Relaxed structures from a DFT study of C2H4 adsorbed on Ir(111), with a quarter layer of O in fcc hollows (2×2)

They can include metastable forms and reference structures, such as a clean host or a free molecule. Learned potentials proposed many of the starting structures, and made any amorphous part.

A slab (C2H4Ir64O4), relaxed in r2SCAN+rVV10 with the first 32 atoms held:
74
Lattice="10.8437 0 0 -5.4218 9.3909 0 0 0 29" pbc="T T F"
Ir 0 1.565 5
Ir 2.711 1.565 5
Ir 5.422 1.565 5
Ir 8.133 1.565 5
Ir -1.355 3.913 5
Ir 1.355 3.913 5
Ir 4.066 3.913 5
Ir 6.777 3.913 5
Ir -2.711 6.261 5
Ir 0 6.261 5
Ir 2.711 6.261 5
Ir 5.422 6.261 5
Ir -4.066 8.608 5
Ir -1.355 8.608 5
Ir 1.355 8.608 5
Ir 4.066 8.608 5
Ir 1.355 0.783 7.213
Ir 4.066 0.783 7.213
Ir 6.777 0.783 7.213
Ir 9.488 0.783 7.213
Ir 0 3.13 7.213
Ir 2.711 3.13 7.213
Ir 5.422 3.13 7.213
Ir 8.133 3.13 7.213
Ir -1.355 5.478 7.213
Ir 1.355 5.478 7.213
Ir 4.066 5.478 7.213
Ir 6.777 5.478 7.213
Ir -2.711 7.826 7.213
Ir 0 7.826 7.213
Ir 2.711 7.826 7.213
Ir 5.422 7.826 7.213
Ir -1.355 2.346 9.381
Ir 1.359 2.346 9.389
Ir 4.073 2.347 9.383
Ir 6.78 2.337 9.397
Ir -2.704 4.69 9.376
Ir -0.001 4.694 9.38
Ir 2.72 4.694 9.378
Ir 5.422 4.691 9.379
Ir -4.064 7.043 9.379
Ir -1.346 7.043 9.394
Ir 4.062 7.044 9.397
Ir 1.361 7.058 9.404
Ir -2.706 9.384 9.384
Ir 0.016 9.382 9.398
Ir 2.701 9.381 9.4
Ir 5.423 9.384 9.38
Ir 0.074 1.607 11.623
Ir 2.644 1.608 11.625
Ir 5.483 1.604 11.632
Ir 8.078 1.602 11.614
Ir 1.358 3.846 11.625
Ir -1.355 3.91 11.558
Ir 4.071 3.912 11.555
Ir 6.779 3.858 11.629
Ir -2.666 6.284 11.625
Ir -0.054 6.271 11.6
Ir 2.767 6.284 11.625
Ir 5.372 6.288 11.632
Ir -1.375 8.545 11.608
Ir 4.074 8.544 11.616
Ir -4.066 8.607 11.553
Ir 1.347 8.596 11.871
O 4.041 0.805 12.823
O 9.527 0.807 12.815
O 1.359 5.451 12.84
O 6.778 5.477 12.849
C 0.671 8.264 13.951
C 1.95 8.834 13.967
H 7.492 0.495 14.194
H 0.556 7.207 14.155
H 2.814 8.218 14.183
H -0.191 8.88 14.172

A slab (C2H4Ir64O4), relaxed in r2SCAN+rVV10 with the first 32 atoms held:
74
Lattice="10.8437 0 0 -5.4218 9.3909 0 0 0 29" pbc="T T F"
Ir 0 1.565 5
Ir 2.711 1.565 5
Ir 5.422 1.565 5
Ir 8.133 1.565 5
Ir -1.355 3.913 5
Ir 1.355 3.913 5
Ir 4.066 3.913 5
Ir 6.777 3.913 5
Ir -2.711 6.261 5
Ir 0 6.261 5
Ir 2.711 6.261 5
Ir 5.422 6.261 5
Ir -4.066 8.608 5
Ir -1.355 8.608 5
Ir 1.355 8.608 5
Ir 4.066 8.608 5
Ir 1.355 0.783 7.213
Ir 4.066 0.783 7.213
Ir 6.777 0.783 7.213
Ir 9.488 0.783 7.213
Ir 0 3.13 7.213
Ir 2.711 3.13 7.213
Ir 5.422 3.13 7.213
Ir 8.133 3.13 7.213
Ir -1.355 5.478 7.213
Ir 1.355 5.478 7.213
Ir 4.066 5.478 7.213
Ir 6.777 5.478 7.213
Ir -2.711 7.826 7.213
Ir 0 7.826 7.213
Ir 2.711 7.826 7.213
Ir 5.422 7.826 7.213
Ir -1.355 2.346 9.381
Ir 1.359 2.346 9.389
Ir 4.074 2.347 9.383
Ir 6.78 2.337 9.397
Ir -2.704 4.69 9.376
Ir -0.001 4.694 9.38
Ir 2.719 4.694 9.378
Ir 5.422 4.691 9.379
Ir -4.064 7.043 9.379
Ir -1.346 7.043 9.394
Ir 4.062 7.044 9.397
Ir 1.361 7.058 9.404
Ir -2.706 9.384 9.384
Ir 0.016 9.382 9.398
Ir 2.701 9.381 9.4
Ir 5.423 9.384 9.38
Ir 0.074 1.607 11.623
Ir 2.643 1.608 11.625
Ir 5.484 1.604 11.632
Ir 8.078 1.602 11.614
Ir 1.358 3.846 11.625
Ir -1.355 3.91 11.558
Ir 4.071 3.912 11.555
Ir 6.779 3.858 11.629
Ir -2.666 6.284 11.625
Ir -0.054 6.271 11.6
Ir 2.766 6.283 11.624
Ir 5.372 6.288 11.632
Ir -1.375 8.545 11.608
Ir 4.074 8.545 11.615
Ir -4.066 8.607 11.552
Ir 1.347 8.596 11.871
O 4.041 0.805 12.822
O 9.527 0.807 12.815
O 1.359 5.452 12.841
O 6.778 5.477 12.849
C 0.669 8.268 13.951
C 1.954 8.824 13.967
H 7.508 0.483 14.195
H 0.544 7.212 14.154
H 2.812 8.198 14.182
H -0.186 8.893 14.172

A slab (C2H4Ir64O4), relaxed in r2SCAN+rVV10 with the first 32 atoms held:
74
Lattice="10.8437 0 0 -5.4218 9.3909 0 0 0 29" pbc="T T F"
Ir 0 1.565 5
Ir 2.711 1.565 5
Ir 5.422 1.565 5
Ir 8.133 1.565 5
Ir -1.355 3.913 5
Ir 1.355 3.913 5
Ir 4.066 3.913 5
Ir 6.777 3.913 5
Ir -2.711 6.261 5
Ir 0 6.261 5
Ir 2.711 6.261 5
Ir 5.422 6.261 5
Ir -4.066 8.608 5
Ir -1.355 8.608 5
Ir 1.355 8.608 5
Ir 4.066 8.608 5
Ir 1.355 0.783 7.213
Ir 4.066 0.783 7.213
Ir 6.777 0.783 7.213
Ir 9.488 0.783 7.213
Ir 0 3.13 7.213
Ir 2.711 3.13 7.213
Ir 5.422 3.13 7.213
Ir 8.133 3.13 7.213
Ir -1.355 5.478 7.213
Ir 1.355 5.478 7.213
Ir 4.066 5.478 7.213
Ir 6.777 5.478 7.213
Ir -2.711 7.826 7.213
Ir 0 7.826 7.213
Ir 2.711 7.826 7.213
Ir 5.422 7.826 7.213
Ir 0.009 0.005 9.376
Ir 2.712 0.001 9.382
Ir 8.137 0.002 9.384
Ir 4.067 2.35 9.388
Ir 6.784 2.347 9.402
Ir -1.351 2.356 9.398
Ir 1.354 2.352 9.425
Ir -2.7 4.69 9.395
Ir -0.007 4.678 9.414
Ir 2.695 4.677 9.412
Ir 5.424 4.69 9.384
Ir -4.06 7.04 9.378
Ir -1.362 7.043 9.408
Ir 1.351 7.039 9.394
Ir 4.081 7.047 9.397
Ir 0.007 9.389 9.382
Ir 2.735 6.284 11.545
Ir 0.035 1.552 11.601
Ir 2.678 1.573 11.628
Ir 5.47 1.592 11.636
Ir 8.079 1.588 11.631
Ir 6.771 3.849 11.632
Ir -1.344 3.923 11.639
Ir 1.374 3.919 11.626
Ir 4.049 3.931 11.56
Ir -2.677 6.304 11.614
Ir -0.004 6.289 11.566
Ir 5.38 6.295 11.632
Ir -4.064 8.605 11.562
Ir -1.357 8.565 11.627
Ir 1.365 8.572 11.56
Ir 4.081 8.565 11.631
O 4.085 0.788 12.868
O 9.471 0.786 12.875
O 6.775 5.465 12.855
O 1.267 4.039 13.598
H 0.133 5.775 13.641
C -1.158 4.036 13.725
H -1.18 3.018 14.125
H -1.999 4.602 14.134
C 0.154 4.701 14.074
H 0.276 4.839 15.16

A slab (C2H4Ir64O4), relaxed in rev-vdW-DF2 with the first 32 atoms held:
74
Lattice="10.9141 0 0 -5.4571 9.4519 0 0 0 29.1885" pbc="T T F"
Ir 0 1.575 5.033
Ir 2.729 1.575 5.033
Ir 5.457 1.575 5.033
Ir 8.186 1.575 5.033
Ir -1.364 3.938 5.033
Ir 1.364 3.938 5.033
Ir 4.092 3.938 5.033
Ir 6.821 3.938 5.033
Ir -2.729 6.302 5.033
Ir 0 6.302 5.033
Ir 2.729 6.302 5.033
Ir 5.457 6.302 5.033
Ir -4.092 8.664 5.033
Ir -1.364 8.664 5.033
Ir 1.364 8.664 5.033
Ir 4.092 8.664 5.033
Ir 1.364 0.788 7.26
Ir 4.092 0.788 7.26
Ir 6.821 0.788 7.26
Ir 9.55 0.788 7.26
Ir 0 3.15 7.26
Ir 2.729 3.15 7.26
Ir 5.457 3.15 7.26
Ir 8.186 3.15 7.26
Ir -1.364 5.514 7.26
Ir 1.364 5.514 7.26
Ir 4.092 5.514 7.26
Ir 6.821 5.514 7.26
Ir -2.729 7.877 7.26
Ir 0 7.877 7.26
Ir 2.729 7.877 7.26
Ir 5.457 7.877 7.26
Ir -1.363 2.364 9.442
Ir 4.101 2.361 9.445
Ir -2.722 4.723 9.438
Ir 0 4.724 9.442
Ir 2.735 4.728 9.44
Ir 5.459 4.723 9.441
Ir -4.09 7.089 9.441
Ir -2.723 9.446 9.444
Ir 5.459 9.446 9.44
Ir 1.368 2.361 9.456
Ir 6.827 2.354 9.464
Ir -1.353 7.089 9.464
Ir 1.366 7.105 9.467
Ir 4.091 7.09 9.464
Ir 0.014 9.444 9.455
Ir 2.716 9.443 9.466
Ir -1.363 3.938 11.634
Ir 4.096 3.936 11.627
Ir -4.089 8.663 11.627
Ir 0.054 1.608 11.698
Ir 2.654 1.618 11.7
Ir 5.509 1.616 11.689
Ir 8.138 1.609 11.695
Ir 1.363 3.872 11.697
Ir 6.824 3.89 11.701
Ir -2.685 6.324 11.701
Ir -0.053 6.329 11.698
Ir 2.78 6.307 11.676
Ir 5.415 6.325 11.702
Ir -1.373 8.599 11.69
Ir 4.114 8.618 11.674
Ir 1.382 8.658 11.941
O 4.052 0.81 12.902
O 9.57 0.81 12.932
O 1.354 5.481 12.929
O 6.822 5.513 12.943
C 2.023 8.26 14.038
C 0.846 9.029 14.048
H 6.352 0.645 14.269
H 1.969 7.194 14.262
H -0.11 8.556 14.277
H 2.98 8.739 14.251

A slab (C2H4Ir64O4), relaxed in vdW-DF2 with the first 32 atoms held:
74
Lattice="11.2731 0 0 -5.6365 9.7628 0 0 0 30.1484" pbc="T T F"
Ir 0 1.627 5.198
Ir 2.818 1.627 5.198
Ir 5.637 1.627 5.198
Ir 8.455 1.627 5.198
Ir -1.409 4.068 5.198
Ir 1.409 4.068 5.198
Ir 4.227 4.068 5.198
Ir 7.045 4.068 5.198
Ir -2.818 6.509 5.198
Ir 0 6.509 5.198
Ir 2.818 6.509 5.198
Ir 5.637 6.509 5.198
Ir -4.227 8.949 5.198
Ir -1.409 8.949 5.198
Ir 1.409 8.949 5.198
Ir 4.227 8.949 5.198
Ir 1.409 0.814 7.499
Ir 4.227 0.814 7.499
Ir 7.045 0.814 7.499
Ir 9.864 0.814 7.499
Ir 0 3.254 7.499
Ir 2.818 3.254 7.499
Ir 5.637 3.254 7.499
Ir 8.455 3.254 7.499
Ir -1.409 5.695 7.499
Ir 1.409 5.695 7.499
Ir 4.227 5.695 7.499
Ir 7.045 5.695 7.499
Ir -2.818 8.136 7.499
Ir 0 8.136 7.499
Ir 2.818 8.136 7.499
Ir 5.637 8.136 7.499
Ir 4.235 2.437 9.748
Ir 9.863 2.441 9.744
Ir -2.81 4.877 9.735
Ir -0.001 4.882 9.743
Ir 2.826 4.883 9.74
Ir 5.638 4.879 9.741
Ir -4.225 7.322 9.741
Ir -2.812 9.758 9.748
Ir 5.639 9.756 9.74
Ir 1.409 2.441 9.764
Ir 7.049 2.429 9.764
Ir -1.398 7.325 9.763
Ir 1.411 7.339 9.772
Ir 4.22 7.326 9.759
Ir 0.015 9.754 9.756
Ir 2.805 9.753 9.771
Ir -1.409 4.067 12.005
Ir 4.23 4.065 11.996
Ir -4.224 8.948 11.996
Ir 0.091 1.686 12.104
Ir 2.697 1.698 12.103
Ir 5.73 1.693 12.088
Ir 8.361 1.685 12.099
Ir 1.404 3.962 12.105
Ir 7.049 3.975 12.106
Ir 2.914 6.542 12.077
Ir -2.736 6.552 12.105
Ir -0.097 6.559 12.097
Ir 5.551 6.558 12.106
Ir -1.421 8.835 12.086
Ir 4.246 8.849 12.077
Ir 1.421 8.94 12.389
O 4.194 0.832 13.208
O 9.88 0.826 13.246
O 1.407 5.677 13.249
O 7.044 5.696 13.266
C 2.06 8.598 14.58
C 0.819 9.243 14.583
H 6.391 0.542 14.777
H 2.115 7.534 14.765
H -0.086 8.684 14.773
H 2.963 9.162 14.769

A slab (C2H4Ir64O4), relaxed in RPBE with the first 32 atoms held:
74
Lattice="10.9911 0 0 -5.4956 9.5186 0 0 0 29.3944" pbc="T T F"
Ir 0 1.586 5.068
Ir 2.748 1.586 5.068
Ir 5.496 1.586 5.068
Ir 8.244 1.586 5.068
Ir -1.373 3.966 5.068
Ir 1.373 3.966 5.068
Ir 4.121 3.966 5.068
Ir 6.869 3.966 5.068
Ir -2.748 6.346 5.068
Ir 0 6.346 5.068
Ir 2.748 6.346 5.068
Ir 5.496 6.346 5.068
Ir -4.121 8.725 5.068
Ir -1.373 8.725 5.068
Ir 1.373 8.725 5.068
Ir 4.121 8.725 5.068
Ir 1.373 0.794 7.311
Ir 4.121 0.794 7.311
Ir 6.869 0.794 7.311
Ir 9.617 0.794 7.311
Ir 0 3.173 7.311
Ir 2.748 3.173 7.311
Ir 5.496 3.173 7.311
Ir 8.244 3.173 7.311
Ir -1.373 5.553 7.311
Ir 1.373 5.553 7.311
Ir 4.121 5.553 7.311
Ir 6.869 5.553 7.311
Ir -2.748 7.932 7.311
Ir 0 7.932 7.311
Ir 2.748 7.932 7.311
Ir 5.496 7.932 7.311
Ir -1.373 2.381 9.505
Ir 1.378 2.377 9.518
Ir 4.131 2.377 9.507
Ir 6.875 2.368 9.53
Ir -2.741 4.755 9.499
Ir -0.001 4.758 9.504
Ir 2.754 4.761 9.503
Ir 5.497 4.756 9.503
Ir -4.119 7.139 9.503
Ir -1.361 7.139 9.53
Ir 4.118 7.141 9.53
Ir 1.376 7.155 9.529
Ir -2.741 9.512 9.507
Ir 0.015 9.51 9.518
Ir 2.734 9.508 9.529
Ir 5.497 9.511 9.503
Ir -1.375 3.966 11.708
Ir 4.125 3.964 11.701
Ir -4.119 8.723 11.701
Ir 0.059 1.622 11.777
Ir 2.669 1.632 11.779
Ir 5.55 1.624 11.775
Ir 8.191 1.617 11.779
Ir 1.372 3.896 11.777
Ir 6.871 3.918 11.781
Ir -2.706 6.368 11.781
Ir -0.053 6.373 11.777
Ir 2.796 6.354 11.759
Ir 5.454 6.369 11.781
Ir -1.38 8.659 11.774
Ir 4.138 8.678 11.76
Ir 1.388 8.714 12.089
O 4.072 0.822 12.99
O 9.648 0.824 13.019
O 1.362 5.509 13.019
O 6.869 5.552 13.038
C 2.045 8.335 14.192
C 0.812 9.024 14.204
H 6.283 0.569 14.437
H 2.065 7.268 14.408
H -0.108 8.486 14.43
H 2.964 8.873 14.416
